Relaxed crystal structures

BaSrGdNbO6 (F-43m), relaxed in r2SCAN:
{"group": "F-43m", "cell": {"a": 8.467}, "sites": [["Ba", "4a", 0, 0, 0], ["Sr", "4b", 0.5, 0.5, 0.5], ["Gd", "4c", 0.25, 0.25, 0.25], ["Nb", "4d", 0.75, 0.75, 0.75], ["O", "24g", 0.5154, 0.25, 0.25]]}

BaSrYTaO6 (F-43m), relaxed in r2SCAN:
{"group": "F-43m", "cell": {"a": 8.403}, "sites": [["Ba", "4a", 0, 0, 0], ["Sr", "4b", 0.5, 0.5, 0.5], ["Y", "4c", 0.25, 0.25, 0.25], ["Ta", "4d", 0.75, 0.75, 0.75], ["O", "24g", 0.5137, 0.25, 0.25]]}

BaLaMgTaO6 (F-43m), relaxed in r2SCAN:
{"group": "F-43m", "cell": {"a": 8.049}, "sites": [["Ba", "4a", 0, 0, 0], ["La", "4b", 0.5, 0.5, 0.5], ["Mg", "4c", 0.25, 0.25, 0.25], ["Ta", "4d", 0.75, 0.75, 0.75], ["O", "24g", 0.5044, 0.25, 0.25]]}

BaLaScHfO6 (F-43m), relaxed in r2SCAN:
{"group": "F-43m", "cell": {"a": 8.244}, "sites": [["Ba", "4a", 0, 0, 0], ["La", "4b", 0.5, 0.5, 0.5], ["Sc", "4c", 0.25, 0.25, 0.25], ["Hf", "4d", 0.75, 0.75, 0.75], ["O", "24g", 0.5007, 0.25, 0.25]]}

BaLaScHfO6 (R3), relaxed in r2SCAN:
{"group": "R3", "cell": {"a": 5.826, "c": 14.311}, "sites": [["Ba", "3a", 0, 0, 0.25], ["La", "3a", 0, 0, 0.7635], ["Sc", "3a", 0, 0, -0.0011], ["Hf", "3a", 0, 0, 0.4979], ["O", "9b", 0.5476, 0.0082, 0.2402], ["O", "9b", 0.4181, 0.0042, 0.7453]]}

BaAcScHfO6 (R3), relaxed in r2SCAN:
{"group": "R3", "cell": {"a": 5.874, "c": 14.28}, "sites": [["Ba", "3a", 0, 0, 0.25], ["Ac", "3a", 0, 0, 0.7509], ["Sc", "3a", 0, 0, -0.0002], ["Hf", "3a", 0, 0, 0.5001], ["O", "9b", 0.5385, -0.0015, 0.249], ["O", "9b", 0.4355, 0.003, 0.75]]}

BaSrYPaO6 (R3), relaxed in r2SCAN:
{"group": "R3", "cell": {"a": 6.132, "c": 15.044}, "sites": [["Ba", "3a", 0, 0, 0.25], ["Sr", "3a", 0, 0, 0.7665], ["Y", "3a", 0, 0, -0.0017], ["Pa", "3a", 0, 0, 0.4948], ["O", "9b", 0.5711, 0.0065, 0.2372], ["O", "9b", 0.4163, 0.0112, 0.7443]]}

BaLuAcHfO6 (R3), relaxed in r2SCAN:
{"group": "R3", "cell": {"a": 5.97, "c": 14.57}, "sites": [["Ba", "3a", 0, 0, 0.25], ["Ac", "3a", 0, 0, 0.7569], ["Lu", "3a", 0, 0, -0.0014], ["Hf", "3a", 0, 0, 0.4977], ["O", "9b", 0.5494, -0.0017, 0.2403], ["O", "9b", 0.4271, 0.0127, 0.7466]]}

BaAcScHfO6 (P1), relaxed in r2SCAN:
{"group": "P1", "cell": {"a": 5.868, "b": 5.837, "c": 5.866, "alpha": 60.34, "beta": 59.66, "gamma": 60.15}, "sites": [["Ba", "1a", 0, 0, 0], ["Sc", "1a", 0.2502, 0.2497, 0.2509], ["Ac", "1a", 0.4935, 0.4904, 0.5092], ["Hf", "1a", 0.7509, 0.7495, 0.7502], ["O", "1a", 0.0341, 0.5486, 0.4548], ["O", "1a", 0.031, 0.4875, 0.967], ["O", "1a", 0.4875, 0.0297, 0.5167], ["O", "1a", 0.4901, 0.9228, 0.0734], ["O", "1a", 0.5341, 0.4729, 0.9416], ["O", "1a", 0.9448, 0.0552, 0.5313]]}

BaAcScHfO6 (I-4), relaxed in r2SCAN:
{"group": "I-4", "cell": {"a": 5.821, "c": 8.38}, "sites": [["Sc", "2a", 0, 0, 0], ["Hf", "2b", 0, 0, 0.5], ["Ba", "2c", 0, 0.5, 0.25], ["Ac", "2d", 0, 0.5, 0.75], ["O", "4e", 0, 0, 0.2514], ["O", "8g", 0.2049, 0.2985, -0.0139]]}

BaLaScHfO6 (R3), relaxed in HSE06:
{"group": "R3", "cell": {"a": 5.816, "c": 14.342}, "sites": [["Ba", "3a", 0, 0, 0.25], ["La", "3a", 0, 0, 0.7656], ["Sc", "3a", 0, 0, -0.0017], ["Hf", "3a", 0, 0, 0.4969], ["O", "9b", 0.5498, 0.0098, 0.2385], ["O", "9b", 0.4168, 0.0043, 0.7441]]}

BaAcScHfO6 (R3), relaxed in HSE06:
{"group": "R3", "cell": {"a": 5.865, "c": 14.264}, "sites": [["Ba", "3a", 0, 0, 0.25], ["Ac", "3a", 0, 0, 0.7526], ["Sc", "3a", 0, 0, -0.0006], ["Hf", "3a", 0, 0, 0.4997], ["O", "9b", 0.5415, 0.0004, 0.2474], ["O", "9b", 0.4332, 0.0032, 0.7489]]}

BaSrThHfO6 (R3), relaxed in r2SCAN:
{"group": "R3", "cell": {"a": 6.074, "c": 15.031}, "sites": [["Ba", "3a", 0, 0, 0.25], ["Sr", "3a", 0, 0, 0.7626], ["Th", "3a", 0, 0, -0.0023], ["Hf", "3a", 0, 0, 0.4945], ["O", "9b", 0.5581, -0.006, 0.2353], ["O", "9b", 0.4263, 0.0231, 0.745]]}

BaAcScHfO6 (P21), relaxed in r2SCAN:
{"group": "P2_1", "cell": {"a": 5.87, "b": 5.85, "c": 8.289, "beta": 90}, "sites": [["Ac", "2a", 0.7523, 0.03, -0.0001], ["Ba", "2a", 0.7578, 1.0093, 0.4997], ["Sc", "2a", 0.2495, 0.0161, 0.7505], ["Hf", "2a", 0.75, 0.5158, 0.7491], ["O", "2a", 0.8137, 0.5048, -0.0008], ["O", "2a", 0.7045, 0.5168, 0.5025], ["O", "2a", 0.4875, 0.2802, 0.7949], ["O", "2a", 0.0147, 0.746, 0.7377], ["O", "2a", 0.5152, 0.7765, 0.795], ["O", "2a", 0.9807, 0.2478, 0.7373]]}

BaAcScHfO6 (P-1), relaxed in r2SCAN:
{"group": "P-1", "cell": {"a": 5.883, "b": 5.871, "c": 8.233, "alpha": 90, "beta": 89.99, "gamma": 89.42}, "sites": [["Ac", "2i", 1.0021, 0.0115, 0.2501], ["Ba", "2i", 0.5051, 0.5058, 0.2499], ["Sc", "1d", 0.5, 0, 0], ["Sc", "1g", 0, 0.5, 0.5], ["Hf", "1c", 0, 0.5, 0], ["Hf", "1f", 0.5, 0, 0.5], ["O", "2i", 0.0462, 0.4598, 0.2485], ["O", "2i", 0.4379, 1.0233, 0.2516], ["O", "2i", 0.7497, 0.2532, 0.0131], ["O", "2i", 0.7717, 0.7685, 0.0415], ["O", "2i", 0.7472, 0.2498, 0.4855], ["O", "2i", 0.7675, 0.7711, 0.4584]]}
